Relaxed crystal structures

La3TiO6 (Cmc21), relaxed in HSE06:
{"group": "Cmc2_1", "cell": {"a": 9.427, "b": 11.835, "c": 5.746}, "sites": [["La", "4a", 0, 0.1042, 0], ["La", "8b", 0.1944, 0.3935, 0.0379], ["Ti", "4a", 0, 0.3058, 0.5751], ["O", "4a", 0, 0.2863, 0.2452], ["O", "4a", 0, 0.4509, 0.7369], ["O", "8b", 0.1538, 0.2392, 0.7467], ["O", "8b", 0.1589, 0.0123, 0.2721]]}

LiLa2MoO6 (P21/c), relaxed in HSE06:
{"group": "P2_1/n", "cell": {"a": 5.555, "b": 5.734, "c": 7.908, "beta": 90.62}, "sites": [["La", "4e", 0.994, 0.0573, 0.2518], ["Li", "2c", 0, 0.5, 0], ["Mo", "2b", 0.5, 0, 0], ["O", "4e", 0.09, 0.4724, 0.2587], ["O", "4e", 0.6885, 0.2877, 0.0522], ["O", "4e", 0.2179, 0.1806, 0.9599]]}

NaLaAlMoO6 (P4/nmm), relaxed in HSE06:
{"group": "P4/nmm", "origin": 2, "cell": {"a": 5.444, "c": 7.598}, "sites": [["La", "2a", 0.75, 0.25, 0], ["Na", "2b", 0.75, 0.25, 0.5], ["Mo", "2c", 0.25, 0.25, 0.2676], ["Al", "2c", 0.25, 0.25, 0.7529], ["O", "2c", 0.25, 0.25, 0.5032], ["O", "2c", 0.25, 0.25, 1.0027], ["O", "8j", 0.5048, 0.5048, 0.2361]]}

Sr2La4Al5OsO18 (P-3), relaxed in HSE06:
{"group": "P-3", "cell": {"a": 5.386, "c": 13.187}, "sites": [["Os", "1a", 0, 0, 0], ["Al", "2d", "1/3", "2/3", 0.1726], ["Al", "2d", "2/3", "1/3", 0.3335], ["Al", "1b", 0, 0, 0.5], ["Sr", "2d", "2/3", "1/3", 0.0885], ["La", "2c", 0, 0, 0.2561], ["La", "2d", "1/3", "2/3", 0.4176], ["O", "6g", 0.1429, 0.3339, 0.0872], ["O", "6g", 0.5308, -0.0037, 0.2537], ["O", "6g", 0.8008, 0.6673, 0.4172]]}

Sr3La3Al3Ti2ReO18 (P1), relaxed in HSE06:
{"group": "P1", "cell": {"a": 5.429, "b": 5.439, "c": 13.4, "alpha": 90.15, "beta": 90, "gamma": 119.79}, "sites": [["Sr", "1a", 0, 0, 0], ["Sr", "1a", 0.3252, 0.6621, 0.8208], ["Sr", "1a", 0.6626, 0.3315, 0.6574], ["La", "1a", 0.3271, 0.6635, 0.3399], ["La", "1a", 0.6601, 0.329, 0.1769], ["La", "1a", 0.9947, 0.9971, 0.4981], ["Al", "1a", 0.3276, 0.6637, 0.578], ["Al", "1a", 0.6631, 0.3315, 0.4175], ["Al", "1a", 0.9928, 0.9962, 0.2536], ["Ti", "1a", 0.3289, 0.6641, 0.087], ["Ti", "1a", 0.994, 0.9967, 0.7412], ["Re", "1a", 0.6642, 0.3326, 0.9154], ["O", "1a", 0.0242, 0.4897, 0.9935], ["O", "1a", 0.1106, 0.7896, 0.168], ["O", "1a", 0.1534, 0.3358, 0.6615], ["O", "1a", 0.1739, 0.3201, 0.1678], ["O", "1a", 0.1929, 0.8566, 0.6618], ["O", "1a", 0.3068, 0.1746, 0.8385], ["O", "1a", 0.3429, 0.1397, 0.3254], ["O", "1a", 0.45, 0.4616, 0.491], ["O", "1a", 0.4958, 0.0119, 0.0123], ["O", "1a", 0.5122, 0.9883, 0.491], ["O", "1a", 0.5436, 0.5307, 0.0133], ["O", "1a", 0.6431, 0.8547, 0.1818], ["O", "1a", 0.6738, 0.8167, 0.6517], ["O", "1a", 0.7915, 0.1341, 0.8242], ["O", "1a", 0.8091, 0.6696, 0.3363], ["O", "1a", 0.8331, 0.6593, 0.8248], ["O", "1a", 0.8732, 0.2031, 0.3363], ["O", "1a", 0.9893, 0.5263, 0.4996]]}

Sr2La4Al3Ti2WO18 (P-1), relaxed in HSE06:
{"group": "P-1", "cell": {"a": 5.428, "b": 5.432, "c": 13.515, "alpha": 89.99, "beta": 89.82, "gamma": 60.36}, "sites": [["Sr", "2i", 0.3413, 0.3273, 0.409], ["La", "2i", 0.0001, 0.9994, 0.7595], ["La", "2i", 0.3337, 0.3338, 0.92], ["Al", "1a", 0, 0, 0], ["Al", "2i", 0.3325, 0.3333, 0.1613], ["Ti", "2i", 0.3323, 0.3337, 0.6704], ["W", "1b", 0, 0, 0.5], ["O", "2i", 0.023, 0.5107, 0.7726], ["O", "2i", 0.1194, 0.2076, 0.5974], ["O", "2i", 0.1601, 0.6928, 0.606], ["O", "2i", 0.1628, 0.6482, 0.0712], ["O", "2i", 0.2163, 0.1208, 0.078], ["O", "2i", 0.3095, 0.8254, 0.9079], ["O", "2i", 0.3689, 0.8257, 0.4228], ["O", "2i", 0.4459, 0.5469, 0.242], ["O", "2i", 0.4995, 0.9799, 0.7507]]}

Ba2La4Al3Ti2WO18 (P-3), relaxed in HSE06:
{"group": "P-3", "cell": {"a": 5.487, "c": 13.56}, "sites": [["W", "1a", 0, 0, 0], ["Ti", "2d", "1/3", "2/3", 0.1738], ["Al", "2d", "2/3", "1/3", 0.3407], ["Al", "1b", 0, 0, 0.5], ["Ba", "2d", "2/3", "1/3", 0.088], ["La", "2c", 0, 0, 0.2612], ["La", "2d", "1/3", "2/3", 0.4204], ["O", "6g", 0.154, 0.3322, 0.0962], ["O", "6g", 0.5392, -0.0013, 0.2637], ["O", "6g", 0.7928, 0.6679, 0.4201]]}

K2La4Al3Ta2WO18 (P-3), relaxed in HSE06:
{"group": "P-3", "cell": {"a": 5.492, "c": 13.672}, "sites": [["W", "1a", 0, 0, 0], ["Ta", "2d", "1/3", "2/3", 0.1712], ["Al", "2d", "2/3", "1/3", 0.3409], ["Al", "1b", 0, 0, 0.5], ["K", "2d", "2/3", "1/3", 0.082], ["La", "2c", 0, 0, 0.2616], ["La", "2d", "1/3", "2/3", 0.4231], ["O", "6g", 0.1463, 0.3262, 0.0981], ["O", "6g", 0.5407, -0.0032, 0.2669], ["O", "6g", 0.7914, 0.6677, 0.4207]]}

K2La4Al3Nb2WO18 (P-3), relaxed in HSE06:
{"group": "P-3", "cell": {"a": 5.489, "c": 13.623}, "sites": [["W", "1a", 0, 0, 0], ["Nb", "2d", "1/3", "2/3", 0.1695], ["Al", "2d", "2/3", "1/3", 0.3404], ["Al", "1b", 0, 0, 0.5], ["K", "2d", "2/3", "1/3", 0.0837], ["La", "2c", 0, 0, 0.2621], ["La", "2d", "1/3", "2/3", 0.422], ["O", "6g", 0.1478, 0.3273, 0.0954], ["O", "6g", 0.5422, -0.0027, 0.266], ["O", "6g", 0.7911, 0.668, 0.4203]]}

Ba2La4Al3Ti2WO18 (P1), relaxed in HSE06:
{"group": "P1", "cell": {"a": 5.5, "b": 5.519, "c": 27.149, "alpha": 90.82, "beta": 90.07, "gamma": 119.78}, "sites": [["Ba", "1a", 0, 0, 0], ["Ba", "1a", 0.0033, 0.9942, 0.5033], ["Ba", "1a", 0.3274, 0.6563, 0.919], ["Ba", "1a", 0.3399, 0.6801, 0.0815], ["La", "1a", 0.01, 0.0181, 0.2519], ["La", "1a", 0.3151, 0.635, 0.6701], ["La", "1a", 0.3522, 0.7026, 0.3297], ["La", "1a", 0.6463, 0.291, 0.5901], ["La", "1a", 0.657, 0.3157, 0.829], ["La", "1a", 0.6781, 0.3581, 0.1714], ["La", "1a", 0.6879, 0.3623, 0.4155], ["La", "1a", 0.9845, 0.9732, 0.7487], ["Al", "1a", 0.0185, 0.032, 0.371], ["Al", "1a", 0.3203, 0.6435, 0.7892], ["Al", "1a", 0.346, 0.6903, 0.2117], ["Al", "1a", 0.6499, 0.3052, 0.7096], ["Al", "1a", 0.6796, 0.3568, 0.2925], ["Al", "1a", 0.9795, 0.9635, 0.63], ["Ti", "1a", 0.0046, 0.0097, 0.1301], ["Ti", "1a", 0.6629, 0.3268, 0.9547], ["Ti", "1a", 0.672, 0.3441, 0.0462], ["Ti", "1a", 0.9918, 0.9859, 0.8709], ["W", "1a", 0.3172, 0.6322, 0.5448], ["W", "1a", 0.3554, 0.7008, 0.454], ["O", "1a", 0.0308, 0.5515, 0.2564], ["O", "1a", 0.0875, 0.2836, 0.5898], ["O", "1a", 0.1146, 0.7782, 0.8266], ["O", "1a", 0.1497, 0.8155, 0.1712], ["O", "1a", 0.1708, 0.3267, 0.1793], ["O", "1a", 0.1897, 0.3964, 0.4003], ["O", "1a", 0.1924, 0.8384, 0.5937], ["O", "1a", 0.195, 0.315, 0.8283], ["O", "1a", 0.22, 0.9191, 0.4144], ["O", "1a", 0.3168, 0.1865, 0.6694], ["O", "1a", 0.3262, 0.159, 0.3266], ["O", "1a", 0.3271, 0.1406, 0.9102], ["O", "1a", 0.3489, 0.1889, 0.0937], ["O", "1a", 0.4412, 0.9699, 0.7482], ["O", "1a", 0.4842, 0.4756, 0.4895], ["O", "1a", 0.5024, 0.4862, 0.9999], ["O", "1a", 0.5123, 0.0183, 0.0016], ["O", "1a", 0.5254, 0.0078, 0.5095], ["O", "1a", 0.5249, 0.0592, 0.2438], ["O", "1a", 0.5281, 0.5119, 0.7506], ["O", "1a", 0.5382, 0.5644, 0.2559], ["O", "1a", 0.6473, 0.7361, 0.5925], ["O", "1a", 0.6588, 0.8598, 0.8271], ["O", "1a", 0.6659, 0.8281, 0.1707], ["O", "1a", 0.7107, 0.9066, 0.4152], ["O", "1a", 0.7689, 0.0953, 0.6684], ["O", "1a", 0.8132, 0.6519, 0.9092], ["O", "1a", 0.8195, 0.1456, 0.3271], ["O", "1a", 0.8352, 0.655, 0.3414], ["O", "1a", 0.8381, 0.1655, 0.9105], ["O", "1a", 0.8448, 0.6929, 0.0865], ["O", "1a", 0.8457, 0.1937, 0.0936], ["O", "1a", 0.8623, 0.6416, 0.6718], ["O", "1a", 0.9826, 0.4252, 0.7497], ["O", "1a", 0.9827, 0.4926, 0.9999], ["O", "1a", 0.9954, 0.497, 0.4894]]}

Sr3La3Al3Ti2ReO18 (P-1), relaxed in HSE06:
{"group": "P-1", "cell": {"a": 10.859, "b": 5.448, "c": 13.411, "alpha": 89.94, "beta": 90, "gamma": 59.87}, "sites": [["Sr", "2i", 0.4156, 0.3386, 0.4105], ["Sr", "2i", 0.9173, 0.3365, 0.4106], ["La", "2i", 0.2488, 0.0003, 0.7605], ["Sr", "2i", 0.7509, 0.0009, 0.7592], ["La", "2i", 0.4181, 0.3339, 0.9217], ["La", "2i", 0.9144, 0.336, 0.9209], ["Al", "2i", 0.2501, -0.0007, 0.0012], ["Al", "2i", 0.416, 0.3337, 0.1622], ["Al", "2i", 0.9179, 0.3321, 0.1621], ["Ti", "2i", 0.4191, 0.3313, 0.6726], ["Ti", "2i", 0.9142, 0.335, 0.6733], ["Re", "2i", 0.2495, -0.0002, 0.5003], ["O", "2i", 0.2477, 0.5423, 0.7552], ["O", "2i", 0.7479, 0.5336, 0.755], ["O", "2i", 0.3271, 0.1521, 0.602], ["O", "2i", 0.8302, 0.155, 0.5976], ["O", "2i", 0.3424, 0.6362, 0.5753], ["O", "2i", 0.8438, 0.6365, 0.5747], ["O", "2i", 0.3243, 0.6773, 0.0873], ["O", "2i", 0.8198, 0.6866, 0.0915], ["O", "2i", 0.3438, 0.1639, 0.0721], ["O", "2i", 0.8423, 0.1644, 0.0736], ["O", "2i", 0.4167, 0.7951, 0.919], ["O", "2i", 0.9206, 0.789, 0.9227], ["O", "2i", 0.4165, 0.8689, 0.4105], ["O", "2i", 0.9133, 0.8724, 0.4073], ["O", "2i", 0.4975, 0.489, 0.2521], ["O", "2i", 0.99, 0.5031, 0.2512], ["O", "2i", 0.4861, 1.0216, 0.7675], ["O", "2i", -0.0071, 1.02, 0.7678]]}
